Relaxed structures: Pnma Rb2ZnCl4(001) on F-43m SiGe(110)

1 cell of Rb2ZnCl4(001) on 3 of SiGe(110), with [010] along [1-1-2]; the film is strained by +3.9% and −4.6% in the plane and +0.6% along its normal. The learned potential PET-MAD placed the film on the substrate, for up to three pairs of terminations. DFT then relaxed up to 6 Å on each side of the interface, with the rest of the substrate held and the rest of the film rigid, and the same atoms of each slab alone.

The strained slab of Pnma Rb2ZnCl4(001) alone (24 Cl, 12 Rb and 6 Zn atoms), relaxed in r2SCAN+rVV10:
42
Lattice="3.9106 5.5305 0 -7.8213 5.5305 0 0 0 30.24" pbc="T T F"
Cl -1.662 7.518 6.543
Rb -4.867 7.47 7.102
Cl 0.246 3.558 7.669
Cl -3.495 4.684 7.735
Cl -3.432 10.498 7.889
Rb 1.275 6.896 8.005
Zn -1.566 9.183 8.032
Zn 0.534 3.242 9.873
Cl -1.353 8.364 10.175
Cl -5.469 7.511 10.399
Rb -2.786 5.444 10.766
Cl -1.289 2.37 10.873
Cl 0.69 5.227 10.927
Rb -3.739 10.386 11.182
Rb 0.241 7.548 13.135
Cl -5.106 5.029 13.395
Cl -3.095 7.895 13.393
Cl 2.819 5.722 14.187
Rb 1.347 2.613 14.317
Cl -1.476 4.617 14.252
Zn -3.313 5.912 14.417
Zn 2.121 6.215 16.299
Rb -2.537 9.509 16.401
Cl -4.01 6.405 16.529
Cl 0.287 7.511 16.467
Cl 0.004 1.564 17.32
Cl 1.905 4.232 17.323
Rb -1.431 4.581 17.582
Rb -5.268 7.296 19.483
Cl -3.825 4.256 19.85
Cl -1.928 6.955 19.852
Cl 0.007 3.559 20.387
Rb 1.49 6.667 20.38
Cl -3.563 10.245 20.431
Zn -1.745 8.957 20.866
Zn 0.545 3.191 22.579
Rb -2.496 5.338 22.711
Cl -5.433 7.412 22.848
Cl -1.348 8.674 23.07
Cl -1.31 2.342 23.489
Cl 0.736 5.234 23.463
Rb -3.904 10.489 23.697
